Relaxed structures from a DFT study of Ti on Al's site in a stack of amorphous Al2O3 between Mo(110) electrodes with 6.2 more O per nm²

They can include metastable forms and reference structures, such as a clean host or a free molecule. Learned potentials proposed many of the starting structures, and made any amorphous part.

A periodic cell (Al65Mo80O113Ti), relaxed in r2SCAN:
259
Lattice="10.3305 0 0 -0.961 10.8722 0 -0.2995 -0.2662 28.168" pbc="T T T"
Mo 1.646 2.441 0.018
Mo 9.409 2.964 0.032
Mo 6.539 3.822 0.029
Mo 8.829 5.817 0.038
Mo 1.004 7.798 0.001
Mo 6.922 1.111 0.122
Mo 4.289 1.67 0.116
Mo 1.091 5.268 0.11
Mo 3.46 9.923 0.067
Mo 0.859 10.602 0.108
Mo 3.61 7.239 0.194
Mo -0.418 9.557 2.137
Mo 7.304 10.164 2.142
Mo 2.977 0.704 2.225
Mo 7.979 2.009 2.226
Mo 2.713 3.429 2.183
Mo 7.728 4.776 2.198
Mo 2.464 6.133 2.227
Mo -0.189 6.873 2.236
Mo 7.488 7.513 2.181
Mo 4.875 8.162 2.205
Mo 0.327 1.388 2.26
Mo 5.352 2.71 2.264
Mo 0.04 4.07 2.26
Mo 5.104 5.435 2.256
Mo 2.189 8.867 2.284
Mo 4.657 10.816 2.261
Mo 9.44 0.358 4.43
Mo 3.926 4.435 4.449
Mo 6.326 6.478 4.422
Mo 1.033 7.85 4.42
Mo 8.705 8.537 4.445
Mo 6.843 1.029 4.48
Mo 4.174 1.708 4.471
Mo 1.523 2.396 4.461
Mo 9.205 3.1 4.464
Mo 6.576 3.732 4.473
Mo 1.269 5.141 4.46
Mo 8.949 5.804 4.471
Mo 3.679 7.163 4.462
Mo 6.083 9.2 4.471
Mo 3.459 9.87 4.471
Mo 0.788 10.55 4.463
Mo 5.096 5.414 6.637
Mo 7.518 7.529 6.643
Mo -0.404 9.551 6.624
Mo 2.998 0.665 6.722
Mo 0.314 1.382 6.678
Mo 8.016 2.01 6.729
Mo 5.404 2.68 6.688
Mo 2.715 3.395 6.66
Mo 0.052 4.089 6.715
Mo 7.736 4.765 6.674
Mo 2.468 6.11 6.657
Mo -0.198 6.821 6.713
Mo 4.903 8.122 6.71
Mo 2.261 8.826 6.697
Mo 5.656 -0.064 6.797
Mo 7.282 10.216 6.766
Mo 3.982 4.255 8.844
Mo 8.864 5.928 8.783
Mo 6.204 6.206 8.8
Mo 1.05 7.934 8.796
Mo 9.672 0.395 8.893
Mo 4.216 1.627 8.861
Mo 1.588 2.336 8.894
Mo 9.239 3.266 8.905
Mo 6.666 3.593 8.925
Mo 1.369 5.108 8.867
Mo 8.844 8.67 8.91
Mo 0.907 10.508 8.893
Mo 6.109 8.845 8.96
Mo 3.573 9.703 8.972
Mo 3.633 7.103 9.054
Mo 6.874 1.067 9.152
O -0.311 4.891 10.146
O 7.442 7.471 10.073
O 2.638 1.109 10.213
O 2.338 3.836 10.244
O 4.613 5.708 10.247
O 1.904 6.681 10.241
O 7.04 10.401 10.2
O 5.024 0.357 10.276
O -0.034 2.13 10.288
O 4.551 8.502 10.535
O 6.53 4.242 10.963
Ti 0.186 6.617 11.18
O 7.241 1.519 11.542
Al 3.708 0.398 11.605
Al 2.731 3.273 11.836
Al 5.276 5.175 11.842
Al 7.539 7.301 11.843
Al 8.121 0.04 11.938
Al -0.092 2.207 12.061
Al 7.299 3.14 12.084
O 3.994 2.088 12.172
O 8.845 6.217 12.157
O 0.396 8.266 12.161
O 9.843 0.496 12.298
O 5.88 6.813 12.327
O 7.986 8.955 12.345
Al 4.586 8.175 12.403
O 1.28 10.514 12.394
O 8.995 3.399 12.542
Al -0.421 9.871 12.524
O 3.651 4.64 12.624
O 3.672 9.948 12.638
O 0.864 5.51 12.677
O 3.034 7.357 12.733
O 1.398 2.762 12.894
Al 1.996 8.882 12.851
O 6.049 3.852 13.324
Al 9.55 4.938 13.362
Al 2.457 5.811 13.379
O 6.553 10.572 13.633
Al 4.677 2.675 13.689
Al 7.744 9.345 14.097
Al 4.758 10.47 14.108
O 5.042 8.602 14.165
O 5.596 1.374 14.325
O -0.844 9.66 14.317
O 8.138 5.376 14.427
O 1.714 8.679 14.561
Al 1.718 3.243 14.759
O 0.058 4.109 14.804
O 3.363 2.514 14.878
Al 6.755 4.35 14.931
O 2.235 5.12 15.008
O 7.398 7.955 15.064
O 7.973 3.066 15.435
O -0.2 6.976 15.429
Al 0.147 8.75 15.502
Al 8.394 6.608 15.608
O 3.679 10.5 15.597
O 5.878 5.867 15.661
Al 5.607 7.724 15.657
Al 2.823 9.041 15.889
Al 4.672 1.496 15.985
O 5.546 3.398 16.102
Al 0.793 5.606 16.105
O 0.949 2.34 16.219
Al 9.591 3.194 16.25
O 3.889 7.726 16.353
O 1.364 9.31 16.828
Al 7.101 2.649 16.926
O 6.329 9.134 17.013
O 9.208 9.145 17.012
O 6.159 1.144 17.097
O -0.451 4.74 17.153
Al 5.564 4.972 17.239
O 8.091 6.676 17.331
O 1.704 6.423 17.438
O 3.47 1.397 17.476
O 8.76 2.148 17.593
Al 1.733 1.736 17.666
Al 7.776 8.371 17.695
O 7.113 4.253 17.806
Al 3.557 6.715 17.777
O 3.851 4.836 17.914
Al 5.688 10.519 17.91
Al 0.203 9.596 18.043
O 5.417 6.655 18.117
Al 8.671 5.262 18.497
O 1.146 0.356 18.627
O 4.179 9.93 18.592
Al 4.156 0.51 18.854
O 1.671 3.003 18.932
Al 1.118 6.842 19.074
O 7.56 0.34 19.302
Al 8.479 1.96 19.328
Al 2.96 4.18 19.254
O 2.949 7.598 19.274
O 0.318 8.573 19.448
O -0.535 6.387 19.494
O 7.567 8.22 19.493
Al 6.262 6.876 19.634
O 9.254 3.803 19.708
O 7.449 5.665 19.912
O 2.167 10.364 19.9
O 5.105 1.364 19.987
O 2.036 5.499 20.036
Al 0.436 3.072 20.199
Al 3.379 9.113 20.16
O -0.36 1.444 20.334
O 7.155 2.75 20.288
Al 9.168 7.892 20.391
Al 1.494 -0.124 20.468
O 3.795 3.525 20.658
Al 6.479 0.405 20.799
O 4.917 6.647 20.758
Al 7.734 4.308 20.945
Al 5.449 2.812 21.049
Al 3.147 6.559 20.977
O 4.755 9.654 21.16
O -0.85 9.824 21.287
O 2.6 8.109 21.684
Al 9.497 0.493 21.845
O 1.99 0.821 21.831
O 1.099 3.551 21.802
O 6.103 4.393 21.872
O 6.92 10.574 21.933
O 6.037 1.536 22.216
Al 2.887 3.8 22.22
O 9.068 7.54 22.185
O 8.868 4.717 22.287
O 3.437 5.492 22.419
Al 5.31 5.92 22.43
O 8.915 2.119 22.459
Al 5.873 9.2 22.463
O 6.265 7.493 22.676
Al -0.364 3.471 22.837
Al -0.992 9.157 23.135
Al 3.001 0.887 23.217
Al 7.377 1.939 23.237
O 3.669 2.581 23.225
Al 8.921 6.146 23.29
Al 2.209 8.542 23.347
O -0.128 0.129 23.488
O 2.839 10.176 23.667
O 0.51 8.569 23.874
O 5.351 9.227 24.172
O 7.111 3.311 24.309
O 0.034 5.786 24.283
O 5.149 5.899 24.323
O 7.926 8.991 24.331
O 0.147 3.024 24.417
O 7.607 6.144 24.443
O 7.389 0.851 24.616
O 2.515 7.302 24.602
Al 6.603 7.695 24.558
Al 0.483 1.261 24.75
O 2.212 1.31 24.766
O 2.568 4.322 24.866
Al 3.495 5.862 25.048
Al 4.134 10.272 24.955
Al 6.457 4.805 25.058
Al 3.546 2.671 25.167
Al 0.696 7.263 25.21
Al 7.536 10.508 25.248
O 4.852 1.139 25.291
Al 0.829 4.455 25.36
Al 6.307 2.152 25.493
O 5.127 3.574 25.72
O 9.912 0.431 26.001
O 1.199 5.972 26.455
O 6.592 7.742 26.451
O -0.356 8.085 26.463
O 4.141 9.446 26.501
O 7.037 4.991 26.811
O 4.07 5.89 26.761
O 7.31 2.313 26.949
O 0.365 3.483 26.859
O 6.773 10.411 26.912
O 2.989 2.64 26.963
Mo 8.395 7.926 27.886
Mo 5.893 6.365 27.97
Mo 5.692 8.934 27.981
Mo 9.391 0.261 28.083
Mo 3.833 4.243 28.158

A periodic cell (Al65Mo80O113Ti), relaxed in r2SCAN:
259
Lattice="10.3305 0 0 -0.961 10.8722 0 -0.2995 -0.2662 28.168" pbc="T T T"
Mo 1.674 2.439 0.024
Mo 9.435 2.952 0.04
Mo 8.846 5.814 0.036
Mo 1.023 7.791 0.008
Mo 6.95 1.095 0.143
Mo 4.313 1.671 0.122
Mo 6.575 3.821 0.057
Mo 1.122 5.262 0.113
Mo 3.475 9.906 0.077
Mo 0.886 10.591 0.13
Mo 3.628 7.232 0.202
Mo 3.006 0.694 2.243
Mo 8.014 1.994 2.245
Mo 2.738 3.42 2.185
Mo 7.757 4.765 2.214
Mo 2.492 6.129 2.24
Mo -0.155 6.862 2.246
Mo 7.524 7.501 2.194
Mo 4.905 8.153 2.216
Mo -0.388 9.546 2.158
Mo 7.336 10.149 2.159
Mo 0.354 1.374 2.278
Mo 5.379 2.702 2.278
Mo 0.071 4.061 2.268
Mo 5.129 5.432 2.269
Mo 2.22 8.858 2.312
Mo 4.69 10.808 2.269
Mo 6.361 6.479 4.436
Mo 1.07 7.847 4.45
Mo 9.486 0.343 4.46
Mo 6.88 1.018 4.496
Mo 4.208 1.702 4.478
Mo 1.558 2.393 4.486
Mo 9.239 3.087 4.48
Mo 6.613 3.724 4.476
Mo 3.955 4.437 4.462
Mo 1.301 5.136 4.479
Mo 8.999 5.797 4.494
Mo 3.714 7.162 4.491
Mo 8.754 8.53 4.467
Mo 6.131 9.196 4.485
Mo 3.496 9.858 4.499
Mo 0.824 10.54 4.495
Mo 5.131 5.399 6.627
Mo 3.037 0.669 6.745
Mo 0.347 1.367 6.715
Mo 5.425 2.684 6.698
Mo 2.739 3.391 6.668
Mo 0.096 4.092 6.744
Mo 7.778 4.759 6.671
Mo 2.502 6.119 6.68
Mo -0.162 6.83 6.734
Mo 7.568 7.517 6.667
Mo 2.313 8.825 6.729
Mo -0.327 9.515 6.7
Mo 5.698 -0.053 6.807
Mo 8.05 2.015 6.758
Mo 4.945 8.113 6.756
Mo 7.352 10.182 6.787
Mo 8.885 5.917 8.796
Mo 6.254 6.206 8.781
Mo 9.64 0.332 8.939
Mo 4.237 1.661 8.876
Mo 1.606 2.344 8.902
Mo 9.244 3.236 8.903
Mo 6.661 3.624 8.923
Mo 3.945 4.325 8.855
Mo 1.323 5.158 8.87
Mo 0.978 10.539 8.877
Mo 3.771 7.161 8.981
Mo 1.267 7.853 9.011
Mo 6.351 8.953 8.959
Mo 3.663 9.745 8.955
Mo 9.048 8.63 9.082
Mo 6.878 1.092 9.167
O 7.49 7.369 9.998
O 2.65 1.138 10.233
O -0.277 4.925 10.189
O 7.034 10.543 10.226
O 5.055 0.379 10.278
O -0.03 2.099 10.274
O 2.311 3.89 10.251
O 4.597 5.747 10.255
O 4.66 8.513 10.455
O 6.487 4.194 10.944
Ti 0.103 6.646 11.205
O 1.542 7.857 11.174
O 9.323 8.502 11.308
Al 3.733 0.364 11.591
O 7.155 1.539 11.594
Al 2.698 3.234 11.816
Al 5.283 5.177 11.839
Al 7.656 7.418 11.777
Al 7.987 0.053 12.036
Al -0.149 2.188 12.048
Al 7.267 3.157 12.116
O 9.776 0.461 12.249
O 3.937 2.037 12.202
O 8.83 6.207 12.241
O 1.279 10.266 12.208
O 6.022 6.706 12.311
O 6.957 8.986 12.334
Al -0.458 9.889 12.343
Al 4.964 8.195 12.428
O 8.978 3.408 12.534
O 3.652 4.563 12.637
Al 2.259 8.733 12.626
O 3.758 9.953 12.626
O 0.896 5.647 12.721
O 1.347 2.749 12.869
O 3.402 7.299 12.883
O 6.028 3.86 13.33
Al 9.54 4.951 13.389
Al 2.545 5.828 13.409
Al 4.611 2.728 13.684
O 7.559 -0.039 13.845
O 9.284 9.369 13.996
Al 7.383 9.266 14.106
Al 4.782 10.558 14.158
O 5.523 1.436 14.35
O 1.638 8.584 14.305
O 5.256 8.726 14.262
O 8.12 5.339 14.467
Al 1.68 3.247 14.752
O 0.04 4.106 14.8
O 3.306 2.522 14.883
Al 6.721 4.342 14.94
O 2.23 5.102 15.016
O 7.395 7.906 15.185
Al 0.044 8.699 15.287
O 7.934 3.047 15.44
O -0.219 6.928 15.399
O 3.584 10.493 15.538
Al 8.389 6.554 15.649
O 5.829 5.847 15.666
Al 2.735 9.002 15.692
Al 5.59 7.712 15.766
Al 4.612 1.51 15.978
O 5.501 3.392 16.121
Al 0.782 5.589 16.097
O 0.908 2.333 16.207
Al 9.55 3.182 16.248
O 3.81 7.729 16.284
O 1.258 9.302 16.587
Al 7.061 2.633 16.927
O 9.144 9.179 16.881
O 6.281 9.129 17.04
O 6.112 1.123 17.089
O -0.472 4.729 17.151
Al 5.529 4.959 17.235
O 1.672 6.423 17.428
O 8.105 6.664 17.373
O 3.445 1.402 17.475
Al 1.707 1.739 17.646
O 8.725 2.142 17.596
Al 7.769 8.379 17.642
Al 3.512 6.734 17.743
O 7.082 4.247 17.808
O 3.828 4.858 17.92
Al 0.171 9.587 17.889
Al 5.668 10.522 17.925
O 5.391 6.698 18.061
Al 8.661 5.258 18.515
O 1.126 0.328 18.551
O 4.167 9.934 18.613
Al 4.142 0.516 18.85
O 1.657 2.995 18.927
Al 1.089 6.846 19.062
O 7.539 0.349 19.31
Al 8.46 1.965 19.332
Al 2.942 4.183 19.251
O 2.923 7.605 19.258
O 0.275 8.575 19.311
O -0.544 6.377 19.541
O 7.558 8.231 19.457
Al 6.251 6.892 19.592
O 9.241 3.792 19.711
O 7.419 5.664 19.906
O 2.138 10.361 19.875
O 5.081 1.363 20.002
O 2.02 5.5 20.027
Al 0.427 3.065 20.198
Al 3.36 9.119 20.152
O -0.353 1.424 20.314
O 7.138 2.754 20.3
Al 1.456 -0.12 20.4
Al 9.156 7.923 20.367
O 3.784 3.532 20.652
O 4.909 6.653 20.729
Al 6.461 0.404 20.805
Al 7.709 4.316 20.95
Al 3.137 6.563 20.954
Al 5.432 2.81 21.062
O 4.732 9.658 21.171
O -0.857 9.794 21.243
O 2.582 8.108 21.671
Al 9.501 0.474 21.83
O 1.958 0.803 21.793
O 1.09 3.549 21.801
O 6.086 4.395 21.883
O 6.917 10.565 21.932
O 6.038 1.533 22.226
Al 2.878 3.809 22.213
O 9.055 7.539 22.176
O 8.856 4.707 22.288
O 3.433 5.502 22.407
Al 5.298 5.93 22.414
O 8.923 2.1 22.453
Al 5.86 9.198 22.462
O 6.255 7.493 22.668
Al -0.373 3.464 22.836
Al -1.001 9.138 23.131
Al 2.973 0.879 23.18
Al 7.386 1.921 23.24
O 3.658 2.569 23.198
Al 8.92 6.143 23.281
Al 2.203 8.538 23.338
O -0.118 0.105 23.469
O 2.826 10.177 23.659
O 0.504 8.554 23.87
O 5.338 9.22 24.173
O 7.134 3.299 24.313
O 0.031 5.777 24.283
O 5.151 5.914 24.324
O 7.919 8.98 24.337
O 0.141 3.014 24.417
O 7.607 6.139 24.438
O 7.389 0.837 24.626
O 2.517 7.3 24.601
Al 6.589 7.681 24.553
Al 0.48 1.247 24.737
O 2.208 1.305 24.745
O 2.572 4.316 24.854
Al 6.46 4.797 25.046
Al 4.124 10.273 24.95
Al 3.552 2.659 25.149
Al 3.498 5.859 25.051
Al 0.7 7.254 25.207
O 4.852 1.139 25.297
Al 7.531 10.492 25.26
Al 0.833 4.444 25.355
Al 6.312 2.151 25.498
O 5.127 3.574 25.684
O 9.912 0.424 25.995
O 1.21 5.962 26.452
O 6.595 7.732 26.457
O -0.333 8.083 26.474
O 4.153 9.468 26.511
O 7.044 4.977 26.811
O 4.079 5.881 26.767
O 0.382 3.477 26.865
O 6.791 10.398 26.933
O 7.314 2.305 26.96
O 3.008 2.631 26.96
Mo 8.409 7.909 27.891
Mo 5.906 6.351 27.973
Mo 5.705 8.921 27.992
Mo 9.418 0.255 28.09
Mo 3.865 4.227 28.159

A periodic cell (Al65Mo80O113Ti), relaxed in r2SCAN:
259
Lattice="10.3305 0 0 -0.961 10.8722 0 -0.2995 -0.2662 28.168" pbc="T T T"
Mo 1.655 2.412 0.003
Mo 9.42 2.92 0.018
Mo 6.554 3.8 0.03
Mo 8.838 5.788 0.02
Mo 6.93 1.077 0.119
Mo 4.298 1.649 0.115
Mo 1.106 5.246 0.099
Mo 3.467 9.881 0.057
Mo 0.881 10.57 0.104
Mo 3.611 7.205 0.191
Mo -0.412 9.52 2.136
Mo 7.317 10.124 2.131
Mo 2.986 0.67 2.21
Mo 7.993 1.977 2.214
Mo 2.724 3.398 2.16
Mo 0.056 4.039 2.243
Mo 7.741 4.746 2.186
Mo 2.483 6.103 2.226
Mo -0.175 6.837 2.227
Mo 7.501 7.478 2.168
Mo 4.888 8.129 2.198
Mo 0.338 1.351 2.254
Mo 5.355 2.68 2.26
Mo 5.112 5.407 2.253
Mo 2.202 8.833 2.284
Mo 4.669 10.789 2.254
Mo 9.454 0.322 4.425
Mo 1.538 2.351 4.444
Mo 1.283 5.086 4.442
Mo 6.34 6.448 4.413
Mo 1.046 7.805 4.417
Mo 8.712 8.496 4.432
Mo 6.845 0.98 4.459
Mo 4.174 1.678 4.46
Mo 9.21 3.059 4.453
Mo 6.59 3.704 4.466
Mo 3.934 4.415 4.463
Mo 8.962 5.777 4.453
Mo 3.693 7.128 4.475
Mo 6.101 9.159 4.466
Mo 3.461 9.832 4.461
Mo 0.797 10.502 4.465
Mo 7.742 4.731 6.647
Mo -0.372 9.495 6.625
Mo 3.003 0.628 6.726
Mo 0.325 1.321 6.652
Mo 8.034 1.984 6.71
Mo 5.407 2.658 6.662
Mo 2.713 3.365 6.66
Mo 0.072 4.034 6.652
Mo 5.113 5.377 6.661
Mo 2.479 6.08 6.703
Mo -0.173 6.746 6.652
Mo 7.547 7.469 6.679
Mo 4.916 8.098 6.714
Mo 2.273 8.796 6.706
Mo 7.319 10.165 6.743
Mo 5.674 -0.058 6.774
Mo 4.168 1.632 8.845
Mo 9.194 3.118 8.763
Mo 4.053 4.204 8.825
Mo 9.112 5.711 8.84
Mo 6.336 6.25 8.797
Mo 9.542 0.18 8.911
Mo 1.507 2.35 8.869
Mo 6.694 3.59 8.948
Mo 1.305 5.163 8.878
Mo 1.134 7.919 8.876
Mo 8.877 8.42 8.85
Mo 0.802 10.533 8.911
Mo 6.755 0.971 9.006
Mo 3.789 7.055 9.028
Mo 6.114 8.937 9.005
Mo 3.583 9.637 8.988
O 7.343 7.619 10.123
O 2.573 1.152 10.194
O 2.297 3.863 10.194
O 4.678 5.664 10.232
O 1.955 6.59 10.24
O 1.943 9.417 10.234
O 6.937 10.501 10.245
O 5 0.389 10.252
O -0.084 2.181 10.277
O 4.602 8.483 10.538
O 6.541 4.208 10.97
Ti 0.245 6.785 11.252
Al 3.651 0.383 11.562
O 7.171 1.515 11.764
Al 2.71 3.281 11.783
Al 5.286 5.152 11.849
Al 7.518 7.33 11.859
Al 8.073 0.062 12.018
Al -0.121 2.243 12.039
O 8.86 6.214 12.023
O 3.966 2.094 12.128
Al 7.286 3.144 12.136
O 0.344 8.402 12.182
O 9.81 0.54 12.323
O 5.871 6.792 12.348
Al 4.578 8.168 12.407
O 7.901 8.979 12.395
O 8.992 3.451 12.513
O 3.621 4.655 12.579
Al -0.397 10.012 12.631
O 3.665 9.958 12.618
O 1.272 10.647 12.554
O 0.839 5.557 12.651
O 2.997 7.386 12.702
Al 2.005 8.965 12.825
O 1.375 2.807 12.86
O 6 3.882 13.326
Al 9.539 4.966 13.334
Al 2.451 5.828 13.349
Al 4.642 2.66 13.648
O 6.544 10.593 13.74
Al 7.719 9.354 14.143
Al 4.741 10.486 14.111
O 5.016 8.601 14.161
O 5.56 1.39 14.33
O 8.108 5.416 14.364
O -0.872 9.696 14.365
O 1.698 8.685 14.538
Al 1.701 3.263 14.728
O 0.038 4.135 14.784
O 3.342 2.539 14.856
Al 6.723 4.377 14.919
O 2.218 5.142 14.977
O 7.382 7.952 15.086
O 7.953 3.112 15.424
O -0.22 6.98 15.409
Al 0.141 8.749 15.5
Al 8.377 6.6 15.605
O 3.662 10.504 15.597
O 5.871 5.874 15.665
Al 5.59 7.732 15.657
Al 2.811 9.041 15.868
Al 4.654 1.517 15.974
O 5.529 3.411 16.11
Al 0.782 5.615 16.087
O 0.933 2.36 16.199
Al 9.576 3.209 16.233
O 3.873 7.727 16.346
O 1.355 9.3 16.82
Al 7.084 2.663 16.913
O 6.313 9.135 17.011
O 9.197 9.136 17.017
O 6.145 1.155 17.089
O -0.467 4.751 17.137
Al 5.553 4.974 17.243
O 8.078 6.67 17.329
O 1.69 6.424 17.427
O 3.454 1.408 17.464
Al 1.715 1.744 17.647
O 8.746 2.155 17.572
Al 7.759 8.368 17.689
O 7.101 4.256 17.814
Al 3.544 6.716 17.769
O 3.836 4.841 17.909
Al 5.673 10.526 17.895
Al 0.194 9.596 18.034
O 5.405 6.658 18.116
Al 8.659 5.264 18.493
O 1.138 0.359 18.612
O 4.166 9.935 18.581
Al 4.143 0.515 18.839
O 1.655 3.006 18.919
Al 1.109 6.844 19.066
Al 2.946 4.18 19.246
O 7.549 0.34 19.288
Al 8.465 1.96 19.31
O 2.936 7.598 19.266
O 0.311 8.582 19.448
O -0.545 6.393 19.485
O 7.554 8.219 19.489
Al 6.252 6.876 19.632
O 9.244 3.804 19.696
O 7.441 5.668 19.915
O 2.159 10.367 19.89
O 5.094 1.362 19.978
O 2.023 5.498 20.03
Al 3.37 9.114 20.145
Al 0.422 3.066 20.188
O 9.954 1.44 20.321
O 7.146 2.745 20.284
Al 9.157 7.894 20.385
Al 1.483 -0.138 20.455
O 3.784 3.521 20.648
Al 6.47 0.399 20.786
O 4.904 6.641 20.752
Al 7.723 4.303 20.938
Al 5.439 2.806 21.042
Al 3.135 6.556 20.971
O 4.747 9.646 21.148
O -0.866 9.815 21.278
O 2.59 8.106 21.676
Al 9.488 0.484 21.833
O 1.969 0.805 21.823
O 1.089 3.541 21.792
O 6.092 4.384 21.866
O 6.909 10.567 21.925
O 6.028 1.526 22.208
Al 2.877 3.793 22.209
O 9.063 7.531 22.179
O 8.86 4.705 22.279
O 3.426 5.485 22.413
Al 5.3 5.911 22.42
O 8.908 2.106 22.455
Al 5.864 9.189 22.45
O 6.261 7.482 22.665
Al -0.373 3.459 22.828
Al -1.001 9.146 23.129
Al 2.99 0.875 23.203
Al 7.37 1.918 23.229
O 3.659 2.569 23.209
Al 8.916 6.134 23.28
Al 2.203 8.533 23.339
O -0.142 0.115 23.481
O 2.833 10.167 23.657
O 0.504 8.559 23.869
O 5.342 9.211 24.16
O 7.108 3.293 24.302
O 0.03 5.772 24.274
O 5.145 5.89 24.315
O 7.92 8.974 24.327
O 0.14 3.011 24.409
O 7.602 6.128 24.433
Al 6.595 7.679 24.547
O 7.38 0.831 24.612
O 2.511 7.291 24.593
Al 0.477 1.248 24.738
O 2.205 1.297 24.754
O 2.566 4.306 24.857
Al 4.131 10.263 24.941
Al 6.453 4.789 25.046
Al 3.49 5.848 25.039
Al 3.543 2.655 25.152
Al 0.694 7.248 25.198
Al 7.534 10.492 25.241
O 4.847 1.129 25.277
Al 0.826 4.439 25.349
Al 6.302 2.138 25.487
O 5.122 3.562 25.708
O 9.911 0.416 25.993
O 1.201 5.956 26.442
O 6.591 7.715 26.445
O -0.357 8.064 26.456
O 4.145 9.442 26.49
O 7.042 4.962 26.8
O 4.071 5.868 26.752
O 7.31 2.285 26.942
O 0.373 3.464 26.85
O 6.781 10.384 26.91
O 2.996 2.615 26.952
Mo 8.398 7.891 27.874
Mo 5.892 6.331 27.96
Mo 5.691 8.902 27.976
Mo 9.404 0.23 28.075
Mo 3.848 4.206 28.14
Mo 0.71 7.503 28.158
